Relaxed structures from a DFT study of interstitial C near the interface of SiO2 on 4H-SiC(1-100)

They can include metastable forms and reference structures, such as a clean host or a free molecule. Learned potentials proposed many of the starting structures, and made any amorphous part.

A periodic cell (C81H4O69Si112, charge +1, net moment 1 μB), relaxed in r2SCAN:
266
Lattice="12.3112 0 0 0 10.0772 0 -0.1149 0.7693 25.09" pbc="T T T"
Si 7.635 5.182 0.186
Si 4.542 5.291 0.17
C 7.771 7.085 0.205
C 1.501 7.193 0.237
C 4.614 7.204 0.16
H 3.046 10.039 0.171
Si 10.762 5.155 0.344
Si 1.492 5.304 0.307
C 10.754 7.047 0.373
Si 6.109 2.704 1.132
Si 3.04 2.794 1.114
C 6.088 4.588 1.051
C 9.166 4.553 1.125
Si 3.066 7.774 1.127
Si 6.174 7.786 1.05
Si -0.003 2.663 1.153
Si 9.197 2.709 1.22
C 0.002 4.548 1.17
C 3.047 4.687 1.18
Si 9.225 7.772 1.195
Si 12.293 7.772 1.18
C 3.055 9.642 1.196
C 6.179 9.668 1.156
C 9.204 9.666 1.175
C 12.246 9.65 1.19
Si 1.51 0.206 2.034
Si 4.605 0.215 2.015
C 1.541 2.098 2.026
C 4.564 2.113 2
Si 7.676 0.202 2.083
Si 10.735 0.198 2.089
C 7.646 2.098 2.065
C 10.755 2.092 2.068
Si 6.122 5.228 2.868
Si 9.193 5.223 2.908
Si 12.296 5.211 2.941
Si 3.058 5.26 2.94
C -0.013 7.112 2.941
C 3.066 7.148 2.917
C 6.161 7.127 2.851
C 9.22 7.119 2.946
Si 1.526 2.716 3.808
Si 4.583 2.72 3.79
Si 7.663 2.716 3.822
Si 10.754 2.713 3.827
C 1.524 4.605 3.837
C 4.598 4.61 3.801
C 7.657 4.604 3.797
C 10.74 4.6 3.812
Si 7.676 7.746 3.803
Si 10.759 7.742 3.828
Si 1.526 7.757 3.815
Si 4.615 7.763 3.775
C 1.512 9.645 3.818
C 7.68 9.633 3.843
C 4.607 9.651 3.801
C 10.747 9.63 3.85
Si -0.02 0.194 4.714
Si 3.059 0.194 4.691
Si 6.135 0.196 4.7
Si 9.214 0.191 4.725
C -0.018 2.09 4.707
C 3.056 2.089 4.696
C 6.124 2.09 4.689
C 9.211 2.088 4.715
Si 1.517 5.233 5.606
Si 4.599 5.235 5.573
Si 7.67 5.233 5.576
Si 10.748 5.232 5.587
C 1.524 7.128 5.601
C 4.61 7.132 5.568
C 7.678 7.126 5.585
C 10.757 7.123 5.606
Si -0.024 2.713 6.476
Si 3.053 2.712 6.463
Si 6.133 2.711 6.452
Si 9.219 2.712 6.484
C 3.064 4.603 6.489
C 6.131 4.599 6.46
C 9.214 4.602 6.479
C 12.279 4.602 6.492
Si -0.017 7.75 6.486
Si 3.07 7.75 6.471
Si 6.143 7.753 6.461
Si 9.217 7.75 6.477
C -0.021 9.637 6.496
C 3.057 9.638 6.476
C 6.141 9.639 6.48
C 9.222 9.638 6.502
C 4.599 2.085 7.327
Si 4.597 10.268 7.348
C 1.507 2.086 7.356
C 7.674 2.086 7.355
C 10.759 2.093 7.396
Si 1.517 10.269 7.368
Si 7.681 10.271 7.362
Si 10.76 10.274 7.386
Si 6.13 5.227 8.223
C 6.152 7.121 8.24
Si -0.035 5.227 8.27
Si 3.064 5.228 8.27
Si 9.219 5.23 8.253
C -0.019 7.122 8.275
C 3.073 7.123 8.263
C 9.22 7.125 8.266
Si 1.499 2.701 9.121
Si 4.601 2.709 9.076
Si 7.671 2.709 9.119
C 1.501 4.592 9.145
C 7.665 4.598 9.094
Si 1.529 7.748 9.143
Si 4.627 7.739 9.131
Si 7.679 7.756 9.128
Si 10.755 7.755 9.146
C 4.604 9.622 9.123
C 7.689 9.639 9.15
Si 10.766 2.712 9.18
C 4.618 4.599 9.164
C 10.738 4.604 9.205
C 1.51 9.633 9.155
C 10.764 9.642 9.179
C 3.062 2.052 9.916
C 6.119 2.077 9.965
C 9.207 2.087 10.037
Si 3.066 10.233 10.008
Si 6.133 10.273 9.99
Si 9.224 10.278 10.043
C -0.003 2.098 10.108
Si -0.011 10.274 10.083
Si 7.648 5.225 10.833
Si 1.5 5.236 10.909
C 1.537 7.128 10.924
C 4.671 7.119 10.922
C 7.675 7.131 10.942
Si 4.651 5.223 10.97
Si 10.743 5.248 11.003
C 10.754 7.142 10.957
Si 3.045 2.702 11.612
Si 6.073 2.682 11.716
C 3.047 4.591 11.744
Si 9.213 7.813 11.729
Si 9.222 2.699 11.806
C 9.127 4.591 11.781
Si 3.119 7.702 11.777
Si 0.003 7.762 11.805
Si 6.159 7.818 11.814
C 3.079 9.571 11.8
C 6.143 9.684 11.767
Si 0.001 2.752 11.921
C -0.028 4.645 11.92
C 6.211 4.558 11.859
C -0.015 9.624 11.889
C 9.223 9.674 11.876
C 4.526 2.093 12.595
C 7.619 2.128 12.636
C 1.622 2.048 12.654
C 10.745 2.094 12.719
Si 1.573 10.219 12.701
Si 4.588 10.286 12.655
Si 7.642 10.336 12.676
Si 10.782 10.302 12.807
O 8.675 5.07 13.128
O 3.304 6.933 13.233
O -0.033 7.081 13.297
Si 7.144 4.484 13.524
Si 3.015 5.339 13.451
O 6.312 7.511 13.475
Si 0.114 5.479 13.613
H 10.688 2.482 13.746
C 9.066 7.432 13.738
O 7.372 2.88 13.881
O 2.132 2.524 13.953
Si 3.775 2.777 14.129
H 4.632 9.825 14.061
O 1.593 5.239 14.197
O 1.693 9.694 14.228
O 7.579 9.738 14.212
O 4.037 4.403 14.314
O 10.784 9.848 14.382
O 9.94 7.125 14.459
Si 7.383 8.163 14.51
O 11.421 5.008 14.785
O 6.673 5.163 14.878
O 4.214 2.076 15.488
Si 1.7 8.988 15.684
O 2.715 7.715 15.771
Si 11.13 9.441 15.928
O 0.163 8.525 15.972
O 7.442 7.918 16.085
Si 11.318 4.68 16.372
Si 6.087 5.177 16.398
O 5.026 6.407 16.414
O 10.981 3.102 16.488
O 9.835 8.762 16.599
O 11.489 0.629 16.835
Si 3.939 7.517 16.835
O 2.23 10.097 16.753
Si 4.185 2.843 16.92
O 5.482 3.787 16.954
O 10.089 5.481 17.043
O 2.942 3.868 17.069
O 0.429 4.941 17.141
O 4.576 9.026 17.055
O 7.388 5.328 17.297
Si 8.438 8.418 17.337
Si 11.682 2.052 17.501
O 0.927 2.437 17.706
Si 3.551 10.151 17.711
Si 1.526 3.94 17.832
O 4.143 1.572 17.926
Si 8.791 5.561 18.021
O 7.716 9.697 18.046
O 3.264 7.092 18.245
O 8.678 7.172 18.372
O 11.034 2.17 18.963
O 8.905 4.392 19.153
O 3.169 9.595 19.181
O 1.816 4.349 19.363
Si 3.344 8.025 19.576
O 9.591 9.823 19.632
Si 8.016 10.256 19.576
O 7.898 1.832 19.831
O 4.838 7.823 20.147
Si 8.579 3.29 20.343
O 11.707 8.188 20.342
O 2.101 7.617 20.494
O 7.024 9.364 20.548
Si 11.294 2.191 20.564
Si 10.684 9.4 20.751
Si 1.222 4.362 20.869
O 0.226 3.099 21.03
O 0.393 5.754 21.048
O 11.543 0.668 21.065
O 9.925 2.839 21.128
Si 0.615 7.361 21.073
Si 6.119 8.095 21.093
O 6.952 6.706 21.233
O 7.789 4.216 21.442
O 2.462 4.175 21.929
O 9.685 9 21.948
Si 7.81 5.681 22.167
O 9.254 6.449 22.354
O 0.612 7.91 22.58
O 5.49 8.325 22.555
Si 9.387 7.915 23.072
O 2.939 8.972 23.114
Si 2.759 4.524 23.482
Si 1.409 8.803 23.645
Si 4.473 8.938 23.623
O 7.314 5.494 23.712
O 0.778 10.319 23.683
O 4.97 10.503 23.735
O 4.109 5.434 23.75
O 7.654 0.911 23.853
O 10.502 0.885 23.885
O 1.47 5.434 23.898
O 8.008 8.261 23.905
H 10.706 5.506 24.024
O 10.664 8.149 24.049
Si 6.178 1.129 24.548
Si 11.991 1.051 24.559
Si 9.078 1.218 24.594
O 2.871 3.274 24.558
O 5.968 2.739 24.743
O -0.083 2.67 24.763
O 9.087 2.841 24.809

A periodic cell (C81H4O69Si112, charge +2), relaxed in r2SCAN:
266
Lattice="12.3112 0 0 0 10.0772 0 -0.1149 0.7693 25.09" pbc="T T T"
Si 7.628 5.177 0.186
Si 4.537 5.281 0.167
C 7.764 7.08 0.205
C 1.494 7.181 0.241
C 4.606 7.193 0.16
H 3.041 10.028 0.169
Si 10.755 5.146 0.337
Si 1.486 5.291 0.302
C 10.746 7.038 0.375
Si 6.167 7.777 1.047
Si 6.103 2.694 1.129
Si 12.3 2.652 1.148
Si 3.035 2.783 1.109
C 9.159 4.544 1.122
C 6.083 4.579 1.051
Si 3.06 7.762 1.124
Si 9.19 2.7 1.217
C -0.006 4.536 1.164
C 3.043 4.675 1.176
Si 9.218 7.763 1.193
Si 12.286 7.76 1.178
C 3.048 9.63 1.194
C 12.238 9.639 1.188
C 6.172 9.658 1.154
C 9.197 9.657 1.173
Si 1.503 0.195 2.028
Si 4.599 0.205 2.011
C 1.534 2.086 2.022
C 4.559 2.102 2
Si 7.67 0.192 2.078
Si 10.728 0.188 2.084
C 7.64 2.087 2.065
C 10.748 2.082 2.067
C 6.156 7.116 2.849
Si 3.054 5.248 2.933
Si 6.119 5.216 2.865
Si 9.187 5.212 2.903
Si 12.288 5.199 2.933
C 3.062 7.136 2.914
C 9.213 7.107 2.945
C 12.292 7.099 2.94
Si 1.518 2.703 3.8
Si 4.579 2.707 3.787
Si 7.659 2.704 3.819
Si 10.746 2.701 3.823
C 1.518 4.591 3.827
C 4.596 4.597 3.802
C 7.653 4.592 3.798
C 10.732 4.588 3.811
Si 1.522 7.745 3.805
Si 7.67 7.734 3.796
Si 10.754 7.73 3.821
Si 4.611 7.75 3.767
C 1.506 9.632 3.815
C 4.603 9.638 3.801
C 7.675 9.622 3.842
C 10.741 9.618 3.848
Si 3.054 0.18 4.682
Si 6.132 0.184 4.696
Si 9.209 0.179 4.721
Si 12.285 0.181 4.706
C 3.049 2.075 4.691
C 6.122 2.077 4.692
C 9.206 2.076 4.719
C 12.285 2.077 4.707
Si 1.513 5.22 5.587
Si 4.6 5.221 5.569
Si 7.668 5.221 5.571
Si 10.741 5.22 5.581
C 1.524 7.114 5.592
C 4.607 7.118 5.564
C 7.675 7.112 5.582
C 10.753 7.11 5.602
Si 6.141 7.739 6.449
Si 3.045 2.696 6.451
Si 6.134 2.696 6.452
Si 9.215 2.7 6.485
Si 12.278 2.698 6.472
C 3.057 4.587 6.476
C 6.136 4.583 6.468
C 9.206 4.589 6.489
C 12.277 4.586 6.477
Si -0.016 7.737 6.468
Si 3.067 7.736 6.459
Si 9.213 7.737 6.467
C -0.028 9.624 6.493
C 3.052 9.623 6.475
C 6.14 9.626 6.482
C 9.217 9.624 6.503
C 4.591 2.067 7.318
Si 4.594 10.251 7.339
C 1.499 2.069 7.353
C 7.676 2.075 7.371
C 10.749 2.08 7.41
Si 1.51 10.252 7.359
Si 7.68 10.258 7.363
Si 10.753 10.263 7.383
Si -0.031 5.213 8.238
Si 3.055 5.213 8.242
Si 6.137 5.213 8.225
C 6.15 7.106 8.23
Si 9.215 5.218 8.26
C -0.011 7.108 8.253
C 3.073 7.106 8.258
C 9.22 7.112 8.261
Si 1.488 2.683 9.11
Si 4.588 2.687 9.053
Si 7.678 2.693 9.133
C 1.497 4.574 9.132
C 4.607 4.577 9.132
Si 1.528 7.73 9.13
Si 4.629 7.725 9.117
Si 7.674 7.739 9.11
Si 10.768 7.749 9.113
C 4.602 9.604 9.124
Si 10.756 2.693 9.196
C 7.665 4.581 9.155
C 10.754 4.583 9.178
C 1.504 9.614 9.154
C 7.691 9.626 9.158
C 10.755 9.639 9.181
C 3.054 2.026 9.905
C 6.109 2.05 9.942
Si 3.059 10.206 9.999
Si 6.133 10.242 9.988
C -0.007 2.082 10.12
C 9.193 2.097 10.118
Si -0.016 10.256 10.081
Si 9.219 10.264 10.072
Si 1.491 5.213 10.887
Si 4.61 5.214 10.896
Si 7.628 5.222 10.904
Si 10.803 5.243 10.93
C 1.543 7.101 10.924
C 4.678 7.103 10.916
C 7.657 7.111 10.913
C 10.794 7.128 10.893
Si 3.029 2.666 11.589
Si 6.063 2.624 11.663
C 3.04 4.555 11.708
Si 9.24 7.743 11.682
C 9.21 4.666 11.8
Si 0.007 7.745 11.794
Si 3.125 7.679 11.761
Si 6.178 7.8 11.832
C 3.066 9.541 11.803
C 6.15 9.661 11.781
Si -0.012 2.729 11.93
Si 9.201 2.736 11.916
C 6.116 4.537 11.853
C -0.018 4.625 11.928
C -0.02 9.606 11.889
C 9.216 9.62 11.898
C 4.519 2.027 12.563
Si 4.585 10.223 12.644
C 1.619 2.025 12.654
C 7.549 2.15 12.701
Si 1.558 10.189 12.71
Si 7.642 10.299 12.725
C 10.74 2.069 12.764
Si 10.765 10.257 12.813
O 9.106 5.324 13.164
C 9.079 6.622 13.235
O 3.352 6.892 13.224
O -0.038 7.063 13.297
Si 3.051 5.307 13.376
O 6.379 7.492 13.488
Si 0.156 5.47 13.627
Si 6.166 4.304 13.683
H 10.738 2.421 13.807
O 7.101 2.935 13.89
O 2.15 2.505 13.965
Si 3.782 2.625 14.104
O 4.282 4.314 14.117
H 4.622 9.803 14.065
O 1.669 5.178 14.185
O 7.648 9.649 14.233
O 1.666 9.692 14.246
O 8.769 7.078 14.389
O 10.749 9.758 14.365
Si 7.405 8.1 14.62
O 11.447 5.096 14.817
O 6.541 5.172 14.951
O 4.271 2.103 15.508
Si 1.646 8.997 15.713
O 2.668 7.727 15.79
Si 11.06 9.422 15.934
O 0.113 8.532 16.005
O 7.284 7.992 16.204
Si 11.298 4.729 16.402
O 10.946 3.151 16.482
Si 6.037 5.223 16.518
O 4.949 6.42 16.495
O 9.756 8.729 16.571
O 11.387 0.66 16.785
O 2.17 10.115 16.776
Si 3.871 7.552 16.886
Si 4.148 2.864 16.954
O 5.431 3.821 17.047
O 2.885 3.87 16.983
O 10.072 5.537 17.062
O 4.508 9.058 17.089
O 0.409 4.971 17.168
O 7.381 5.359 17.326
Si 8.375 8.449 17.385
Si 11.629 2.067 17.48
O 0.882 2.444 17.663
Si 1.496 3.939 17.82
Si 3.479 10.172 17.753
O 4.062 1.6 17.949
Si 8.786 5.599 18.062
O 7.7 9.751 18.087
O 3.188 7.134 18.287
O 8.646 7.204 18.417
O 11.01 2.171 18.953
O 8.908 4.414 19.168
O 3.11 9.627 19.225
O 1.848 4.318 19.342
Si 3.32 8.06 19.623
O 9.591 9.831 19.644
Si 8.018 10.282 19.619
O 7.902 1.855 19.864
O 4.839 7.868 20.129
Si 8.586 3.31 20.365
O 11.709 8.189 20.352
Si 11.296 2.195 20.556
O 2.108 7.634 20.564
O 7.028 9.382 20.584
Si 10.687 9.404 20.761
Si 1.24 4.354 20.851
O 0.242 3.094 20.994
O 0.407 5.745 21.012
O 11.546 0.675 21.059
O 9.942 2.864 21.133
Si 0.607 7.354 21.092
Si 6.114 8.108 21.101
O 6.938 6.712 21.225
O 7.785 4.228 21.453
O 2.469 4.17 21.92
O 9.686 9.01 21.956
Si 7.797 5.695 22.169
O 9.243 6.46 22.35
O 0.583 7.88 22.605
O 5.47 8.311 22.557
Si 9.379 7.921 23.075
O 2.923 8.96 23.117
Si 2.759 4.513 23.477
Si 1.394 8.787 23.65
Si 4.457 8.929 23.626
O 4.108 5.423 23.748
O 7.301 5.501 23.711
O 0.765 10.303 23.68
O 4.959 10.493 23.735
O 7.644 0.903 23.849
O 10.493 0.879 23.882
O 1.468 5.42 23.893
O 7.997 8.26 23.906
H 10.694 5.501 24.017
O 10.652 8.15 24.055
Si 6.169 1.119 24.544
Si 11.982 1.04 24.555
Si 9.068 1.211 24.59
O 2.868 3.263 24.553
O 5.961 2.73 24.742
O -0.09 2.658 24.76
O 9.077 2.833 24.808

A periodic cell (C81H4O69Si112, charge +2), relaxed in r2SCAN:
266
Lattice="12.3112 0 0 0 10.0772 0 -0.1149 0.7693 25.09" pbc="T T T"
Si 7.626 5.179 0.185
Si 4.534 5.284 0.164
C 7.762 7.082 0.21
C 1.495 7.186 0.24
C 4.606 7.196 0.16
H 3.041 10.031 0.17
Si 10.756 5.15 0.338
Si 1.486 5.297 0.303
C 10.746 7.042 0.374
Si 6.165 7.779 1.048
Si 6.102 2.698 1.128
Si 12.302 2.656 1.149
Si 3.034 2.787 1.109
C 9.159 4.547 1.122
C 6.08 4.581 1.051
Si 3.06 7.765 1.124
Si 9.19 2.703 1.216
C -0.004 4.54 1.168
C 3.041 4.679 1.178
Si 9.219 7.766 1.194
Si 12.287 7.765 1.177
C 3.049 9.634 1.196
C 12.24 9.643 1.189
C 6.172 9.661 1.155
C 9.198 9.659 1.175
Si 1.504 0.199 2.029
Si 4.599 0.208 2.01
C 1.536 2.091 2.025
C 4.557 2.106 2
Si 7.67 0.195 2.077
Si 10.729 0.191 2.084
C 7.639 2.09 2.063
C 10.749 2.085 2.067
Si 6.117 5.22 2.863
Si 9.189 5.215 2.902
Si 12.292 5.203 2.935
Si 3.054 5.252 2.934
C 3.062 7.14 2.916
C 6.155 7.119 2.852
C 9.216 7.11 2.948
C 12.295 7.104 2.941
Si 1.522 2.708 3.802
Si 4.578 2.711 3.785
Si 7.659 2.708 3.816
Si 10.75 2.705 3.821
C 1.52 4.596 3.835
C 4.593 4.601 3.801
C 7.652 4.595 3.795
C 10.737 4.591 3.81
Si 1.524 7.748 3.809
Si 7.671 7.737 3.797
Si 10.757 7.733 3.822
Si 4.611 7.754 3.769
C 1.508 9.636 3.818
C 4.602 9.642 3.802
C 7.675 9.625 3.842
C 10.744 9.622 3.85
Si -0.022 0.185 4.707
Si 3.055 0.185 4.684
Si 6.132 0.188 4.692
Si 9.211 0.182 4.717
C -0.021 2.081 4.706
C 3.052 2.08 4.698
C 6.12 2.08 4.688
C 9.208 2.079 4.712
Si 1.516 5.224 5.599
Si 4.596 5.225 5.567
Si 7.667 5.224 5.567
Si 10.748 5.222 5.578
C 1.526 7.118 5.601
C 4.606 7.122 5.569
C 7.675 7.116 5.584
C 10.758 7.113 5.605
Si 6.132 2.702 6.445
Si -0.026 2.703 6.469
Si 3.05 2.704 6.459
Si 9.218 2.703 6.474
C 3.061 4.593 6.493
C 6.128 4.588 6.459
C 9.213 4.591 6.473
C 12.279 4.591 6.49
Si -0.014 7.738 6.478
Si 3.069 7.739 6.468
Si 6.141 7.742 6.452
Si 9.216 7.739 6.465
C -0.022 9.626 6.498
C 3.055 9.628 6.48
C 6.139 9.629 6.48
C 9.221 9.627 6.502
C 4.597 2.075 7.331
Si 4.596 10.259 7.336
C 1.506 2.075 7.361
C 7.673 2.074 7.353
C 10.758 2.083 7.393
Si 1.515 10.26 7.36
Si 7.68 10.262 7.35
Si 10.759 10.265 7.38
Si 6.13 5.215 8.214
Si 9.222 5.218 8.238
C 6.151 7.11 8.238
Si -0.034 5.215 8.26
Si 3.063 5.217 8.268
C -0.011 7.11 8.271
C 3.076 7.112 8.273
C 9.223 7.114 8.254
Si 1.492 2.694 9.118
Si 4.602 2.705 9.071
Si 7.679 2.698 9.107
C 7.667 4.583 9.086
Si 1.531 7.728 9.148
Si 4.633 7.722 9.134
Si 7.681 7.737 9.109
Si 10.762 7.744 9.123
C 4.606 9.611 9.129
Si 10.767 2.699 9.171
C 1.5 4.583 9.152
C 4.619 4.59 9.168
C 10.739 4.589 9.197
C 1.506 9.617 9.166
C 7.692 9.623 9.151
C 10.765 9.631 9.178
C 3.063 2.044 9.925
C 6.121 2.066 9.966
C 9.21 2.072 10.036
Si 3.06 10.233 9.973
Si 6.143 10.269 9.959
Si 9.228 10.265 10.042
C -0.004 2.088 10.114
Si -0.016 10.265 10.086
Si 7.653 5.209 10.815
Si 1.494 5.22 10.915
C 1.543 7.114 10.946
C 4.689 7.107 10.94
C 7.685 7.112 10.915
C 10.766 7.13 10.923
Si 4.654 5.211 10.969
Si 10.75 5.234 10.982
Si 3.018 2.703 11.615
Si 6.109 2.688 11.707
Si 9.223 7.793 11.673
Si 9.233 2.689 11.799
C 3.047 4.579 11.755
C 9.134 4.582 11.766
Si 3.134 7.659 11.792
Si -0.006 7.75 11.803
Si 6.204 7.779 11.839
C 3.073 9.542 11.84
C 6.155 9.664 11.787
Si -0.011 2.738 11.926
C -0.037 4.633 11.929
C 6.218 4.553 11.857
C -0.014 9.611 11.892
C 9.219 9.641 11.882
Si 4.587 10.362 12.368
C 4.537 2.077 12.608
C 7.636 2.126 12.625
C 1.616 2.031 12.664
C 10.742 2.07 12.728
Si 1.549 10.207 12.735
Si 7.671 10.334 12.709
Si 10.773 10.272 12.813
O 8.693 5.074 13.119
O 3.324 6.912 13.257
O 12.189 7.078 13.299
Si 7.136 4.491 13.529
Si 3 5.321 13.466
C 9.261 7.108 13.514
O 6.519 7.517 13.461
Si 0.08 5.482 13.625
H 10.677 2.458 13.756
O 7.397 2.888 13.865
O 2.121 2.506 13.964
Si 3.753 2.752 14.165
O 1.568 5.249 14.192
O 7.568 9.81 14.241
O 4.012 4.371 14.322
O 1.694 9.671 14.25
O 10.75 9.769 14.362
O 9.432 7.065 14.624
O 11.371 5.079 14.805
Si 6.615 8.583 14.75
O 6.592 5.135 14.86
H 5.239 9.098 14.876
O 4.224 2.044 15.504
Si 1.656 8.98 15.727
O 2.674 7.709 15.814
Si 11.072 9.438 15.936
O 0.114 8.526 15.992
O 7.31 8.038 16.096
Si 11.294 4.724 16.4
Si 6.055 5.174 16.399
O 4.988 6.41 16.422
O 10.943 3.148 16.491
O 9.775 8.787 16.612
O 11.45 0.674 16.76
O 2.189 10.099 16.779
Si 4.164 2.827 16.945
Si 3.887 7.497 16.895
O 2.91 3.842 17.045
O 5.449 3.788 16.972
O 0.425 4.963 17.129
O 10.089 5.538 17.089
O 4.514 9.005 17.147
O 7.391 5.324 17.236
Si 8.348 8.47 17.32
Si 11.636 2.071 17.486
O 0.881 2.451 17.7
Si 1.502 3.945 17.83
Si 3.488 10.142 17.772
O 4.099 1.562 17.953
Si 8.754 5.6 18.024
O 7.673 9.763 18.052
O 3.219 7.059 18.295
O 8.582 7.21 18.345
O 10.986 2.149 18.945
O 8.857 4.429 19.154
O 3.08 9.581 19.229
O 1.808 4.358 19.354
Si 3.306 8.012 19.62
O 9.56 9.82 19.636
Si 7.991 10.282 19.589
O 7.879 1.856 19.844
O 4.815 7.844 20.154
Si 8.558 3.315 20.345
O 11.681 8.183 20.356
Si 11.269 2.19 20.547
O 2.077 7.585 20.542
O 7 9.382 20.555
Si 10.656 9.4 20.754
Si 1.205 4.357 20.861
O 0.219 3.084 20.988
O 11.512 0.671 21.058
O 9.917 2.872 21.112
O 0.357 5.737 21.051
Si 0.578 7.344 21.095
Si 6.105 8.106 21.096
O 6.939 6.718 21.227
O 7.768 4.226 21.451
O 2.442 4.168 21.924
O 9.661 9.009 21.956
Si 7.791 5.692 22.168
O 9.238 6.454 22.359
O 0.58 7.894 22.601
O 5.481 8.321 22.562
Si 9.37 7.919 23.076
O 2.925 8.957 23.112
Si 2.748 4.516 23.475
Si 1.396 8.793 23.645
Si 4.459 8.933 23.623
O 4.099 5.425 23.746
O 7.293 5.502 23.712
O 0.771 10.31 23.683
O 4.954 10.498 23.74
O 7.644 0.906 23.852
O 10.495 0.881 23.884
O 1.462 5.427 23.896
O 7.993 8.262 23.913
H 10.701 5.502 24.018
O 10.647 8.152 24.053
Si 6.168 1.123 24.544
Si 11.984 1.044 24.555
Si 9.069 1.212 24.59
O 2.862 3.267 24.554
O 5.959 2.733 24.742
O -0.088 2.663 24.762
O 9.079 2.834 24.808
